Relaxed point defects in CaMg9Si10As20 (I-4)

Each is one defect in a periodic cell, named by the atoms that it adds and removes. Nearby atoms may have rearranged, and its site needn't be the most stable one. Unless it was free, the lattice is the bulk crystal's, which may come from another functional.

One As vacancy (As39Ca2Mg18Si20, charge +3), relaxed in r2SCAN:
79
Lattice="0 0 10.564 0 -13.3916 0 13.3916 0 0" pbc="T T T"
Si 12.099 -9.426 0.003
Mg 2.688 -7.92 0.032
Ca 0.386 -13.268 0.921
As 4.94 -7.46 1.245
As 3.142 -3.274 1.222
As 11.063 -0.545 1.232
As 5.848 -11.27 1.299
As 10.255 -10.096 1.336
As 0.486 -8.555 1.303
As 8.52 -5.911 1.26
As 12.863 -4.777 1.326
As 7.549 -2.157 1.291
Mg 11.831 -2.714 2.503
Si 10.578 -12.082 2.572
Si 5.416 -9.316 2.604
Mg 9.384 -7.97 2.631
Si 13.369 -6.67 2.611
Mg 4.075 -5.401 2.607
Si 8.024 -4.045 2.63
Mg 6.703 -0.062 2.557
Si 2.758 -1.854 2.972
Mg 1.101 -9.998 3.313
As 12.625 -11.72 3.739
As 0.632 -1.727 3.765
As 7.32 -8.952 3.937
As 1.935 -6.262 3.888
As 6.098 -4.461 3.939
As 8.748 -12.578 3.959
As 3.557 -9.854 3.974
As 11.506 -7.139 3.966
As 9.903 -3.561 3.991
As 4.576 -0.862 3.977
Mg 11.855 -9.481 5.135
Mg 1.384 -4.038 5.151
Si 13.367 -13.37 5.281
Mg 4.005 -12.056 5.3
Si 8.021 -10.758 5.265
Si 2.635 -8.07 5.264
Si 10.843 -5.301 5.293
Si 5.386 -2.691 5.288
Mg 9.392 -1.349 5.279
Ca 6.687 -6.716 5.627
As 0.733 -8.939 6.402
As 1.812 -12.669 6.553
As 6.201 -11.496 6.586
As 9.831 -10.046 6.625
As 12.658 -4.479 6.58
As 3.53 -3.44 6.561
As 7.186 -1.926 6.585
As 11.582 -0.747 6.592
As 9.18 -6.074 6.722
As 4.216 -7.389 6.81
Si 1.234 -10.784 7.842
Mg 13.384 -6.739 7.766
Si 9.486 -8.072 7.898
Si 3.914 -5.346 7.932
Mg 8.089 -4.01 7.917
Mg 2.586 -1.388 7.926
Si 6.724 -0.009 7.856
Mg 10.773 -12.096 8.042
Mg 5.363 -9.44 7.991
Si 12.109 -2.601 7.961
As 5.907 -4.9 9.137
As 4.766 -0.462 9.148
As 8.569 -12.941 9.228
As 7.503 -8.47 9.151
As 11.372 -7.638 9.223
As 2.014 -5.807 9.228
As 10.177 -3.144 9.213
As 3.071 -10.207 9.283
As 12.907 -11.31 9.388
As 0.543 -2.082 9.42
Si 4.409 -11.802 10.157
Mg 8.105 -10.674 10.504
Si 6.734 -6.675 10.491
Mg 10.724 -5.406 10.464
Si 1.232 -4.023 10.545
Mg 5.413 -2.687 10.495
Si 9.316 -1.377 10.507

One As vacancy (As39Ca2Mg18Si20, charge -3), loosely relaxed in r2SCAN:
79
Lattice="0 0 10.564 0 -13.3916 0 13.3916 0 0" pbc="T T T"
Mg 7.82 -10.819 0.041
Si 12.074 -9.406 0.009
Si 3.22 -11.835 0.346
Ca 0.676 -13.297 0.732
As 11.202 -0.593 1.232
As 5.462 -11.34 1.259
As 10.211 -10.201 1.264
As 0.451 -8.555 1.343
As 8.479 -5.938 1.318
As 12.906 -4.737 1.302
As 3.135 -3.222 1.322
As 7.538 -2.112 1.267
As 4.896 -7.497 1.373
Mg 1.713 -10.64 2.368
Mg 6.58 -13.369 2.559
Si 10.736 -12.114 2.572
Mg 9.409 -8.077 2.573
Si 13.375 -6.641 2.618
Mg 3.97 -5.333 2.564
Si 8.004 -3.987 2.61
Si 2.631 -1.18 2.563
Si 5.355 -9.465 2.655
Mg 12.047 -2.653 2.655
As 12.792 -11.666 3.718
As 8.825 -12.624 3.877
As 7.377 -9.131 3.851
As 11.482 -7.163 3.932
As 6.04 -4.345 3.855
As 9.951 -3.606 3.933
As 1.894 -6.204 3.955
As 0.785 -1.879 3.984
As 4.529 -0.827 3.973
As 3.483 -9.816 4.078
Mg 12.081 -9.481 5.07
Ca 6.666 -6.75 5.163
Mg 9.436 -1.382 5.218
Si 0.034 -0.033 5.239
Si 8.092 -10.858 5.272
Si 2.576 -8.025 5.317
Si 10.763 -5.369 5.303
Mg 1.384 -4.003 5.33
Si 5.357 -2.609 5.275
Mg 4.033 -12.057 5.37
As 0.718 -8.805 6.548
As 7.261 -1.965 6.495
As 1.778 -12.592 6.62
As 6.311 -11.58 6.63
As 9.933 -10.029 6.561
As 12.56 -4.564 6.631
As 11.589 -0.735 6.587
As 4.332 -7.285 6.673
As 9.012 -6.149 6.663
As 3.563 -3.386 6.655
Si 1.32 -10.64 7.924
Mg 5.34 -9.457 7.885
Si 9.421 -8.114 7.913
Mg 13.381 -6.702 7.944
Si 3.991 -5.331 7.942
Mg 8.032 -4.029 7.904
Si 12.09 -2.626 7.945
Si 6.694 -0.163 7.953
Mg 10.811 -12.072 8.057
Mg 2.781 -1.218 8.062
As 8.619 -12.936 9.222
As 3.218 -10.143 9.176
As 7.457 -8.554 9.215
As 5.92 -4.892 9.25
As 10.146 -3.149 9.213
As 11.277 -7.593 9.278
As 2.095 -5.813 9.271
As 0.594 -2.146 9.287
As 4.824 -0.266 9.332
As 12.932 -11.244 9.379
Mg 5.28 -2.561 10.44
Mg 2.673 -8.036 10.538
Si 9.37 -1.342 10.544
Si 6.675 -6.731 10.552
Mg 10.701 -5.347 10.556
Si 1.347 -3.976 10.552

One As vacancy (As39Ca2Mg18Si20, charge +1), relaxed in r2SCAN:
79
Lattice="0 0 10.564 0 -13.3916 0 13.3916 0 0" pbc="T T T"
Si 3.923 -12.246 0.13
Ca 0.484 -13.238 0.851
As 0.463 -8.49 1.221
As 11.103 -0.535 1.228
As 5.772 -11.312 1.296
As 10.215 -10.089 1.327
As 4.907 -7.487 1.255
As 8.515 -5.92 1.266
As 12.89 -4.715 1.336
As 3.177 -3.273 1.266
As 7.547 -2.155 1.283
Si 2.859 -1.29 2.493
Si 10.622 -12.061 2.563
Si 5.377 -9.381 2.612
Si 13.38 -6.636 2.598
Mg 4.057 -5.392 2.608
Si 8.034 -4.037 2.63
Mg 11.964 -2.613 2.6
Mg 6.76 -0.007 2.582
Mg 9.361 -7.977 2.663
Mg 1.179 -10.093 3.045
As 12.655 -11.656 3.744
As 0.833 -1.691 3.727
As 11.517 -7.138 3.949
As 1.932 -6.263 3.915
As 4.647 -0.809 3.92
As 8.811 -12.565 3.98
As 3.515 -9.861 4.011
As 7.279 -8.961 3.951
As 6.117 -4.479 3.953
As 9.936 -3.545 3.968
Mg 1.395 -3.963 5.068
Si 0.042 -13.377 5.202
Mg 11.932 -9.456 5.16
Si 5.349 -2.674 5.237
Mg 4.014 -12.079 5.307
Si 8.019 -10.76 5.28
Si 2.567 -8.094 5.311
Si 10.855 -5.296 5.276
Mg 9.372 -1.362 5.308
Ca 6.608 -6.75 5.693
As 0.713 -8.918 6.532
As 12.68 -4.474 6.548
As 3.519 -3.465 6.519
As 11.62 -0.743 6.529
As 1.805 -12.648 6.575
As 6.199 -11.5 6.619
As 9.845 -10.017 6.604
As 7.134 -1.908 6.589
As 9.152 -6.079 6.66
As 4.148 -7.463 6.9
Mg 0.009 -6.691 7.822
Si 1.26 -10.781 7.938
Si 9.468 -8.054 7.892
Si 3.915 -5.358 7.924
Mg 8.091 -3.999 7.87
Si 12.129 -2.59 7.925
Mg 2.632 -1.395 7.916
Si 6.655 -0.014 7.929
Mg 10.756 -12.105 7.993
Mg 5.311 -9.542 8.094
As 7.491 -8.497 9.149
As 5.94 -4.952 9.101
As 8.568 -12.946 9.226
As 11.335 -7.587 9.226
As 10.182 -3.131 9.176
As 4.745 -0.55 9.245
As 3.135 -10.392 9.347
As 2.042 -5.789 9.269
As 12.842 -11.296 9.381
As 0.557 -2.076 9.38
Mg 8.025 -10.713 10.527
Si 12.05 -9.401 10.545
Mg 2.71 -8.035 10.467
Si 6.719 -6.712 10.502
Mg 10.731 -5.353 10.505
Mg 5.393 -2.768 10.471
Si 9.337 -1.376 10.516
Si 1.295 -3.968 10.558

One As vacancy (As39Ca2Mg18Si20, charge -1), loosely relaxed in r2SCAN:
79
Lattice="0 0 10.564 0 -13.3916 0 13.3916 0 0" pbc="T T T"
Mg 7.961 -10.72 0.049
Mg 5.275 -2.658 0
Si 3.654 -11.929 0.066
Ca 0.697 -13.363 0.669
As 11.207 -0.589 1.2
As 5.672 -11.3 1.252
As 10.264 -10.174 1.31
As 0.492 -8.552 1.28
As 8.492 -5.915 1.342
As 12.889 -4.773 1.296
As 7.549 -2.1 1.279
As 4.925 -7.474 1.366
As 3.091 -3.24 1.35
Mg 6.62 -13.373 2.593
Si 10.714 -12.136 2.562
Mg 1.479 -10.572 2.585
Si 5.392 -9.435 2.63
Mg 9.42 -8.049 2.594
Si 13.384 -6.662 2.616
Mg 3.989 -5.33 2.6
Si 8.016 -3.966 2.633
Si 2.565 -1.23 2.623
Mg 12.009 -2.668 2.652
As 12.744 -11.7 3.752
As 8.834 -12.653 3.916
As 7.378 -9.121 3.866
As 11.495 -7.164 3.945
As 1.903 -6.235 3.932
As 6.05 -4.299 3.874
As 4.512 -0.802 3.946
As 3.502 -9.859 4.012
As 9.923 -3.553 4
As 0.734 -1.913 4.026
Mg 12.05 -9.476 5.102
Ca 6.706 -6.707 5.131
Mg 4.015 -12.064 5.348
Si 8.107 -10.857 5.268
Si 2.585 -8.052 5.276
Si 10.773 -5.354 5.304
Mg 1.353 -4.065 5.312
Si 5.315 -2.569 5.277
Si 0.004 -0.058 5.264
Mg 9.35 -1.376 5.361
As 0.742 -8.825 6.533
As 1.776 -12.61 6.598
As 6.258 -11.492 6.604
As 9.92 -10.03 6.581
As 4.356 -7.264 6.6
As 12.559 -4.572 6.641
As 3.538 -3.425 6.599
As 11.566 -0.736 6.618
As 9.026 -6.134 6.661
As 7.109 -1.882 6.663
Mg 5.402 -9.339 7.832
Si 1.317 -10.666 7.903
Si 9.436 -8.091 7.906
Mg 13.385 -6.717 7.925
Si 3.984 -5.341 7.914
Mg 8.018 -4.023 7.912
Si 12.068 -2.639 7.938
Mg 2.663 -1.33 7.929
Si 6.615 -13.368 8.007
Mg 10.796 -12.075 8.075
As 3.289 -10.152 9.07
As 7.486 -8.514 9.214
As 2.098 -5.828 9.245
As 5.91 -4.897 9.234
As 10.128 -3.143 9.203
As 8.577 -12.906 9.263
As 11.3 -7.608 9.264
As 0.564 -2.189 9.294
As 4.672 -0.391 9.346
As 12.95 -11.263 9.388
Mg 2.737 -8.032 10.5
Mg 10.696 -5.36 10.53
Si 9.358 -1.344 10.536
Si 12.089 -9.417 10.562
Si 6.704 -6.703 10.555
Si 1.333 -4.016 10.554

One As vacancy (As39Ca2Mg18Si20, charge +2, atomic moments summing to 0.4 μB), relaxed in r2SCAN:
79
Lattice="0 0 10.564 0 -13.3916 0 13.3916 0 0" pbc="T T T"
Si 12.097 -9.424 0.002
Mg 2.688 -7.936 0.01
Ca 0.44 -13.288 0.956
As 11.077 -0.554 1.226
As 5.843 -11.277 1.31
As 10.252 -10.098 1.338
As 0.483 -8.541 1.3
As 4.931 -7.458 1.255
As 8.522 -5.914 1.267
As 12.872 -4.754 1.316
As 3.144 -3.301 1.259
As 7.535 -2.159 1.284
Si 10.598 -12.087 2.562
Si 5.406 -9.322 2.609
Mg 9.381 -7.972 2.641
Si 13.37 -6.647 2.609
Mg 4.055 -5.389 2.619
Si 8.021 -4.04 2.632
Mg 11.902 -2.677 2.565
Mg 6.704 -0.065 2.588
Si 2.707 -1.487 2.67
Mg 1.12 -10.034 3.267
As 12.632 -11.722 3.747
As 0.691 -1.821 3.846
As 7.313 -8.952 3.948
As 1.928 -6.259 3.911
As 6.099 -4.465 3.945
As 4.574 -0.852 3.931
As 8.769 -12.575 3.956
As 3.555 -9.86 3.994
As 11.508 -7.138 3.965
As 9.912 -3.559 3.981
Mg 11.871 -9.485 5.127
Mg 1.389 -4.027 5.178
Si 13.378 -0.028 5.239
Mg 4.017 -12.091 5.284
Si 8.028 -10.764 5.268
Si 2.613 -8.08 5.273
Si 10.841 -5.3 5.295
Si 5.347 -2.673 5.253
Mg 9.387 -1.355 5.288
Ca 6.661 -6.714 5.647
As 0.72 -8.938 6.427
As 1.801 -12.67 6.537
As 6.205 -11.501 6.586
As 9.842 -10.044 6.625
As 12.649 -4.493 6.595
As 3.532 -3.447 6.569
As 7.161 -1.928 6.566
As 11.584 -0.748 6.586
As 9.167 -6.079 6.711
As 4.194 -7.408 6.83
Si 1.235 -10.793 7.847
Mg 13.386 -6.735 7.785
Si 9.486 -8.07 7.9
Si 3.919 -5.351 7.938
Mg 8.082 -4.001 7.903
Mg 2.585 -1.384 7.92
Si 6.716 -0.014 7.86
Mg 10.782 -12.104 8.043
Mg 5.377 -9.456 7.984
Si 12.108 -2.603 7.958
As 5.919 -4.917 9.134
As 8.569 -12.946 9.227
As 7.505 -8.483 9.159
As 11.366 -7.631 9.231
As 2.019 -5.801 9.235
As 10.168 -3.143 9.204
As 4.764 -0.475 9.161
As 3.098 -10.21 9.252
As 12.911 -11.318 9.403
As 0.539 -2.077 9.407
Si 4.351 -11.848 10.22
Mg 8.098 -10.691 10.512
Si 6.734 -6.685 10.499
Mg 10.729 -5.389 10.476
Si 1.268 -3.997 10.546
Mg 5.361 -2.715 10.507
Si 9.316 -1.383 10.515

One As vacancy (As39Ca2Mg18Si20, charge -2, atomic moments summing to 0.3 μB), loosely relaxed in r2SCAN:
79
Lattice="0 0 10.564 0 -13.3916 0 13.3916 0 0" pbc="T T T"
Si 12.093 -9.404 0.015
Mg 7.9 -10.757 0.063
Si 3.463 -11.916 0.174
Ca 0.692 -13.331 0.684
As 11.21 -0.592 1.209
As 5.578 -11.323 1.265
As 10.242 -10.182 1.29
As 0.481 -8.574 1.336
As 8.485 -5.92 1.343
As 12.895 -4.765 1.298
As 3.108 -3.247 1.345
As 7.539 -2.098 1.275
As 4.917 -7.483 1.378
Mg 1.688 -10.716 2.347
Mg 6.614 -13.369 2.592
Si 10.735 -12.124 2.565
Mg 9.422 -8.06 2.587
Si 13.381 -6.66 2.62
Mg 3.98 -5.338 2.598
Si 8.009 -3.965 2.627
Mg 12.024 -2.662 2.649
Si 2.599 -1.215 2.592
Si 5.371 -9.45 2.652
As 12.785 -11.676 3.716
As 8.844 -12.643 3.906
As 7.383 -9.143 3.851
As 11.489 -7.164 3.945
As 1.895 -6.219 3.949
As 6.046 -4.307 3.871
As 3.475 -9.838 4.027
As 9.932 -3.569 3.977
As 0.752 -1.887 4.003
As 4.522 -0.803 3.957
Mg 12.079 -9.485 5.075
Ca 6.69 -6.732 5.11
Si 0.013 -0.031 5.246
Mg 4.016 -12.047 5.35
Si 8.108 -10.862 5.278
Si 2.578 -8.041 5.293
Si 10.765 -5.36 5.305
Mg 1.359 -4.031 5.312
Si 5.324 -2.578 5.28
Mg 9.381 -1.379 5.317
As 0.731 -8.812 6.545
As 1.779 -12.604 6.608
As 6.273 -11.514 6.615
As 9.934 -10.024 6.574
As 4.355 -7.271 6.62
As 12.556 -4.566 6.635
As 3.541 -3.408 6.624
As 7.159 -1.904 6.606
As 11.577 -0.731 6.606
As 9.009 -6.142 6.655
Si 1.315 -10.655 7.907
Mg 5.375 -9.375 7.859
Si 9.432 -8.097 7.913
Mg 13.382 -6.706 7.936
Si 3.985 -5.34 7.924
Mg 8.018 -4.026 7.903
Si 12.075 -2.633 7.94
Mg 2.702 -1.289 7.983
Si 6.633 -0.032 7.994
Mg 10.802 -12.07 8.072
As 3.257 -10.154 9.115
As 7.476 -8.527 9.223
As 5.911 -4.893 9.241
As 10.129 -3.137 9.206
As 8.587 -12.913 9.25
As 11.293 -7.598 9.277
As 2.097 -5.829 9.258
As 0.574 -2.179 9.292
As 12.943 -11.246 9.384
As 4.703 -0.329 9.363
Mg 2.701 -8.039 10.53
Mg 10.693 -5.348 10.542
Mg 5.266 -2.617 10.521
Si 9.36 -1.337 10.545
Si 6.693 -6.709 10.559
Si 1.337 -4.006 10.555

One Ca vacancy (As40CaMg18Si20, charge -2), relaxed in r2SCAN:
79
Lattice="0 0 10.564 0 -13.3916 0 13.3916 0 0" pbc="T T T"
Si 3.991 -12.091 0.03
Mg 2.696 -8.073 0
Mg 10.705 -5.324 0.005
Si 9.407 -1.306 0.029
As 2.094 -12.918 1.115
As 11.308 -0.469 1.096
As 5.846 -11.291 1.274
As 10.279 -10.132 1.331
As 0.477 -8.609 1.318
As 8.486 -5.91 1.35
As 12.92 -4.783 1.331
As 3.119 -3.259 1.316
As 7.552 -2.095 1.286
As 4.907 -7.478 1.356
Mg 1.319 -10.837 2.491
Mg 12.075 -2.549 2.488
Mg 6.694 -13.387 2.64
Si 10.727 -12.117 2.571
Si 5.356 -9.433 2.642
Mg 9.398 -8.044 2.627
Si 0.002 -6.698 2.625
Mg 3.988 -5.345 2.626
Si 8.034 -3.956 2.642
Si 2.67 -1.276 2.573
As 8.845 -12.603 3.948
As 12.62 -11.608 3.92
As 3.395 -9.87 3.923
As 7.321 -9.069 3.907
As 6.066 -4.322 3.9
As 9.997 -3.526 3.922
As 0.774 -1.79 3.92
As 11.498 -7.171 3.962
As 1.893 -6.226 3.969
As 4.547 -0.794 3.951
Mg 12.031 -9.426 5.246
Mg 1.369 -3.965 5.25
Mg 3.97 -12.027 5.313
Si 8.078 -10.814 5.287
Si 2.58 -8.079 5.273
Ca 6.701 -6.69 5.286
Si 10.815 -5.318 5.27
Si 5.318 -2.581 5.288
Mg 9.43 -1.362 5.309
Si 0.002 -0.003 5.28
As 1.788 -12.618 6.635
As 6.227 -11.496 6.6
As 9.871 -9.997 6.633
As 0.792 -8.846 6.614
As 12.603 -4.545 6.604
As 3.527 -3.394 6.643
As 7.171 -1.891 6.589
As 11.606 -0.772 6.641
As 4.322 -7.323 6.654
As 9.077 -6.068 6.662
Mg 5.349 -9.398 7.934
Si 9.439 -8.036 7.92
Mg 0.002 -6.693 7.917
Si 3.958 -5.356 7.919
Mg 8.049 -3.987 7.931
Si 6.697 0.001 7.936
Si 1.275 -10.726 7.989
Si 12.116 -2.667 7.986
Mg 10.842 -12.073 8.07
Mg 2.552 -1.316 8.071
As 8.611 -12.921 9.234
As 3.261 -10.28 9.232
As 7.484 -8.488 9.208
As 5.916 -4.909 9.203
As 10.134 -3.121 9.238
As 4.784 -0.477 9.237
As 11.298 -7.552 9.28
As 2.099 -5.844 9.28
As 12.922 -11.31 9.457
As 0.47 -2.092 9.453
Si 12.091 -9.409 10.529
Si 1.303 -3.99 10.53
Mg 8.078 -10.701 10.556
Si 6.698 -6.698 10.562
Mg 5.327 -2.693 10.556

One Ca vacancy (As40CaMg18Si20, charge -1, atomic moments summing to 0.5 μB), relaxed in r2SCAN:
79
Lattice="0 0 10.564 0 -13.3916 0 13.3916 0 0" pbc="T T T"
Si 4.005 -12.083 0.002
Si 12.09 -9.393 0.018
Mg 5.338 -2.696 0.002
Si 9.404 -1.308 0.022
As 2.101 -12.849 1.137
As 11.311 -0.468 1.103
As 5.834 -11.293 1.288
As 10.267 -10.131 1.339
As 0.495 -8.603 1.331
As 8.491 -5.913 1.343
As 12.916 -4.79 1.321
As 3.113 -3.26 1.311
As 7.565 -2.094 1.293
As 4.91 -7.475 1.358
Mg 12.075 -2.574 2.491
Si 10.729 -12.107 2.578
Mg 1.321 -10.792 2.557
Si 5.357 -9.426 2.645
Mg 9.395 -8.034 2.636
Si 13.389 -6.695 2.634
Mg 3.986 -5.349 2.634
Si 8.042 -3.962 2.64
Si 2.63 -1.295 2.555
Mg 6.692 -0.001 2.637
As 8.847 -12.612 3.943
As 12.615 -11.605 3.931
As 3.413 -9.869 3.945
As 7.327 -9.072 3.91
As 6.067 -4.32 3.889
As 9.999 -3.529 3.926
As 0.757 -1.794 3.92
As 4.524 -0.785 3.92
As 11.498 -7.166 3.971
As 1.888 -6.236 3.976
Mg 12.03 -9.419 5.248
Mg 1.368 -3.974 5.247
Mg 3.982 -12.034 5.313
Si 8.082 -10.824 5.284
Si 2.585 -8.083 5.287
Ca 6.715 -6.683 5.286
Si 10.824 -5.314 5.283
Si 5.301 -2.58 5.263
Mg 9.42 -1.372 5.308
Si 13.389 -0.002 5.279
As 1.797 -12.636 6.626
As 6.231 -11.497 6.599
As 9.877 -10 6.632
As 0.786 -8.855 6.626
As 12.612 -4.539 6.621
As 3.525 -3.399 6.627
As 7.152 -1.888 6.571
As 11.605 -0.781 6.635
As 4.33 -7.315 6.652
As 9.09 -6.066 6.68
Mg 5.364 -9.387 7.917
Si 9.436 -8.047 7.925
Mg 0.013 -6.692 7.921
Si 3.967 -5.351 7.916
Mg 8.041 -3.981 7.923
Si 6.687 -0.006 7.928
Mg 10.784 -12.112 8.037
Si 1.318 -10.745 7.978
Si 12.112 -2.658 7.996
Mg 2.566 -1.337 8.049
As 8.591 -12.921 9.243
As 3.276 -10.268 9.229
As 7.484 -8.487 9.213
As 5.919 -4.905 9.205
As 10.133 -3.12 9.233
As 4.78 -0.488 9.234
As 11.312 -7.577 9.269
As 2.106 -5.84 9.274
As 12.882 -11.278 9.403
As 0.489 -2.089 9.455
Si 1.302 -3.999 10.528
Mg 8.061 -10.698 10.559
Mg 2.707 -8.06 10.562
Si 6.699 -6.695 10.562
Mg 10.704 -5.336 10.555

One Mg vacancy (As40Ca2Mg17Si20, charge -2), relaxed in r2SCAN:
79
Lattice="0 0 10.564 0 -13.3916 0 13.3916 0 0" pbc="T T T"
Si 4.116 -12.043 0.066
Si 12.127 -9.372 0.062
Mg 2.611 -8.132 0.14
Ca 0.131 -13.137 0.804
As 5.982 -11.188 1.255
As 10.234 -10.134 1.316
As 4.926 -7.482 1.273
As 8.513 -5.932 1.265
As 12.876 -4.763 1.304
As 3.158 -3.322 1.292
As 7.436 -2.167 1.284
As 10.904 -0.599 1.354
As 0.473 -8.744 1.513
As 2.659 -12.571 1.806
Mg 6.63 -13.384 2.596
Mg 9.39 -8.019 2.648
Si 13.385 -6.709 2.556
Si 8.008 -4.045 2.636
Mg 11.979 -2.669 2.587
Si 2.796 -1.365 2.588
Si 10.592 -12.074 2.675
Si 5.379 -9.353 2.668
Mg 4.035 -5.416 2.651
As 12.693 -11.656 3.648
As 3.314 -9.791 3.714
As 0.776 -1.782 3.813
As 1.863 -6.212 3.926
As 8.709 -12.564 3.998
As 7.308 -8.913 3.981
As 11.516 -7.129 3.951
As 6.136 -4.548 4.003
As 9.933 -3.544 3.967
As 4.613 -0.96 4.017
Mg 3.872 -12.002 4.969
Mg 12.086 -9.497 5.038
Si 13.364 -13.365 5.158
Si 2.565 -8.097 5.184
Mg 1.389 -3.951 5.177
Si 7.992 -10.736 5.287
Si 10.864 -5.296 5.285
Si 5.389 -2.738 5.317
Mg 9.378 -1.341 5.299
Ca 6.742 -6.747 5.771
As 1.792 -12.62 6.504
As 6.107 -11.497 6.514
As 9.885 -9.982 6.531
As 0.759 -8.876 6.53
As 12.667 -4.495 6.613
As 3.529 -3.442 6.63
As 7.171 -1.917 6.625
As 11.606 -0.752 6.565
As 4.194 -7.362 6.676
As 9.23 -6.011 6.766
Si 6.63 -13.37 7.874
Mg 10.76 -12.059 7.943
Si 1.311 -10.743 7.905
Mg 5.25 -9.443 7.913
Si 9.504 -8.052 7.884
Mg 0.015 -6.727 7.875
Si 3.89 -5.405 7.925
Mg 2.619 -1.294 7.922
Mg 8.088 -3.969 7.956
Si 12.116 -2.596 7.963
As 7.471 -8.462 9.061
As 5.912 -4.952 9.104
As 8.558 -12.915 9.173
As 10.166 -3.106 9.244
As 4.763 -0.471 9.243
As 12.835 -11.204 9.296
As 3.216 -10.282 9.283
As 11.334 -7.599 9.281
As 2.061 -5.877 9.326
As 0.566 -2.093 9.392
Mg 8.108 -10.635 10.446
Si 6.705 -6.706 10.495
Mg 10.715 -5.355 10.494
Mg 5.296 -2.751 10.453
Si 9.23 -1.353 10.527
Si 1.299 -4.011 10.559

One Mg vacancy (As40Ca2Mg17Si20, charge -1, atomic moments summing to 0.5 μB), relaxed in r2SCAN:
79
Lattice="0 0 10.564 0 -13.3916 0 13.3916 0 0" pbc="T T T"
Si 4.127 -12.028 0.036
Si 12.138 -9.413 0.086
Mg 2.645 -8.101 0.065
Ca 0.105 -13.177 0.843
As 5.985 -11.199 1.252
As 10.238 -10.134 1.336
As 4.915 -7.46 1.258
As 8.508 -5.931 1.261
As 12.878 -4.773 1.288
As 3.155 -3.298 1.29
As 7.429 -2.181 1.276
As 10.882 -0.607 1.365
As 0.531 -8.698 1.475
As 2.641 -12.519 1.771
Si 5.405 -9.338 2.616
Si 13.373 -6.7 2.569
Si 8.007 -4.049 2.638
Mg 11.967 -2.683 2.581
Si 2.799 -1.337 2.586
Mg 6.652 -0.005 2.587
Si 10.586 -12.078 2.682
Mg 9.37 -8.013 2.651
Mg 4.043 -5.396 2.661
As 12.688 -11.645 3.642
As 3.402 -9.831 3.804
As 0.771 -1.763 3.788
As 1.86 -6.209 3.916
As 8.705 -12.562 4.001
As 7.279 -8.894 4.007
As 11.507 -7.143 3.952
As 6.143 -4.552 4.017
As 9.931 -3.551 3.971
As 4.623 -0.939 4.002
Mg 12.06 -9.508 5.048
Si 13.356 -13.357 5.149
Mg 3.901 -12.05 5.077
Si 2.509 -8.092 5.186
Mg 1.385 -3.936 5.161
Si 7.984 -10.736 5.287
Si 10.876 -5.299 5.282
Si 5.385 -2.733 5.308
Mg 9.38 -1.342 5.296
Ca 6.756 -6.724 5.833
As 1.773 -12.63 6.515
As 6.118 -11.489 6.538
As 9.878 -9.99 6.537
As 0.729 -8.889 6.542
As 4.183 -7.377 6.645
As 12.676 -4.487 6.607
As 3.524 -3.436 6.614
As 7.165 -1.91 6.615
As 11.606 -0.752 6.557
As 9.271 -6.017 6.799
Si 6.631 -13.375 7.881
Mg 10.756 -12.071 7.945
Si 1.298 -10.754 7.913
Mg 5.257 -9.432 7.911
Si 9.52 -8.069 7.898
Mg 0.001 -6.72 7.873
Si 3.883 -5.407 7.894
Mg 8.09 -3.96 7.948
Mg 2.61 -1.304 7.929
Si 12.115 -2.593 7.96
As 7.476 -8.465 9.062
As 5.91 -4.963 9.075
As 8.554 -12.916 9.178
As 10.167 -3.106 9.242
As 4.759 -0.473 9.241
As 12.837 -11.238 9.318
As 3.217 -10.28 9.262
As 11.354 -7.623 9.307
As 2.055 -5.861 9.301
As 0.557 -2.083 9.399
Mg 8.12 -10.637 10.444
Mg 5.296 -2.762 10.439
Si 6.709 -6.704 10.484
Mg 10.707 -5.363 10.483
Si 9.221 -1.359 10.524
Si 1.301 -4.002 10.551

One Si vacancy (As40Ca2Mg18Si19, charge -4), relaxed in r2SCAN:
79
Lattice="0 0 10.564 0 -13.3916 0 13.3916 0 0" pbc="T T T"
Si 4.009 -12.136 0.007
Si 11.996 -9.232 0.026
Si 6.713 -6.692 0.037
Si 1.387 -4.144 0.004
Mg 7.995 -10.705 0.117
Mg 5.361 -2.721 0.059
Mg 2.76 -8.129 0.209
As 2.086 -12.844 1.158
As 8.565 -5.968 1.315
As 12.906 -4.756 1.334
As 3.083 -3.178 1.334
As 7.632 -2.109 1.275
As 11.253 -0.546 1.266
As 5.816 -11.423 1.386
As 10.253 -10.139 1.363
As 0.427 -8.594 1.378
As 4.962 -7.454 1.482
Mg 1.314 -10.787 2.573
Si 5.358 -9.475 2.649
Si 7.983 -4.044 2.61
Si 10.732 -12.087 2.656
Mg 9.367 -8.061 2.667
Si 0.002 -6.657 2.669
Mg 4.102 -5.154 2.704
Mg 12.046 -2.639 2.685
Si 2.647 -1.194 2.687
Mg 6.534 -0.277 2.916
As 6.084 -3.908 3.812
As 3.39 -9.847 3.933
As 7.271 -9.041 3.944
As 1.925 -6.163 3.95
As 9.938 -3.539 3.947
As 8.836 -12.639 3.992
As 12.631 -11.589 4.003
As 11.476 -7.166 3.971
As 0.745 -1.81 4.023
As 4.365 -0.962 4.172
Ca 6.547 -6.412 4.94
Mg 3.993 -12.071 5.224
Si 8.029 -10.805 5.275
Mg 12.047 -9.369 5.285
Si 2.658 -8.011 5.256
Si 10.687 -5.349 5.272
Si 0.022 -0.001 5.346
Mg 1.473 -3.971 5.462
Mg 9.352 -1.407 5.488
As 3.823 -3.697 6.44
As 12.522 -4.622 6.541
As 7.035 -1.838 6.483
As 6.235 -11.528 6.625
As 9.81 -9.887 6.555
As 0.855 -8.779 6.571
As 4.421 -7.36 6.644
As 8.882 -6.044 6.629
As 1.808 -12.625 6.734
As 11.646 -0.747 6.752
Mg 3.049 -1.537 7.575
Mg 10.667 -11.94 7.91
Si 1.355 -10.627 7.946
Mg 5.371 -9.42 7.901
Si 9.322 -7.982 7.914
Si 3.898 -5.414 7.933
Mg 7.924 -3.831 7.864
Si 12.1 -2.771 7.925
Si 6.84 -0.068 7.909
Mg 0.03 -6.679 7.959
As 0.814 -2.582 8.931
As 12.739 -10.886 9.146
As 11.232 -7.458 9.229
As 5.878 -4.948 9.248
As 10.146 -3.099 9.231
As 4.869 -0.499 9.218
As 8.654 -12.794 9.3
As 3.286 -10.249 9.302
As 7.447 -8.523 9.278
As 2.131 -6.053 9.403
Ca 13.39 -0.101 9.86
Si 9.406 -1.255 10.549
Mg 10.69 -5.276 10.562
